Relaxed surfaces of SrBiHfO4 (I4mm)

Miller indices refer to the conventional cell with roughly a = 4.1 Å, c = 12.6 Å. A slab's termination, or an adsorbate's site, needn't be the most stable one. Unless it was free, the lattice is the bulk crystal's, which may come from another functional.

A (001) slab (4 Bi, 4 Hf, 16 O and 4 Sr atoms), relaxed in r2SCAN with the first 8 atoms held:
28
Lattice="4.0284 0 0 0 8.0567 0 0 0 28.6618" pbc="T T F"
O 2.014 2.014 12.241
O 2.014 6.043 12.241
Bi 2.014 2.014 14.331
Bi 2.014 6.043 14.331
O 0 0 14.45
O 0 4.028 14.45
Hf 0 0 16.496
Hf 0 4.028 16.496
Bi 0 0 7.642
O 2.014 1.405 7.847
O 2.014 6.652 7.847
Hf 2.014 1.978 9.739
Hf 2.014 6.079 9.739
O 0 1.968 10.135
O 2.014 4.028 10.086
O 0 6.089 10.135
O 2.014 0 10.354
Sr 0 4.028 11.671
Sr 0 0 11.781
O 0 2.003 16.634
O 2.014 4.028 16.552
O 0 6.054 16.634
O 2.014 0 16.753
Sr 2.014 2.142 18.437
Sr 2.014 5.915 18.437
O 0 4.028 18.571
O 0 0 18.696
Bi 0 0 20.822
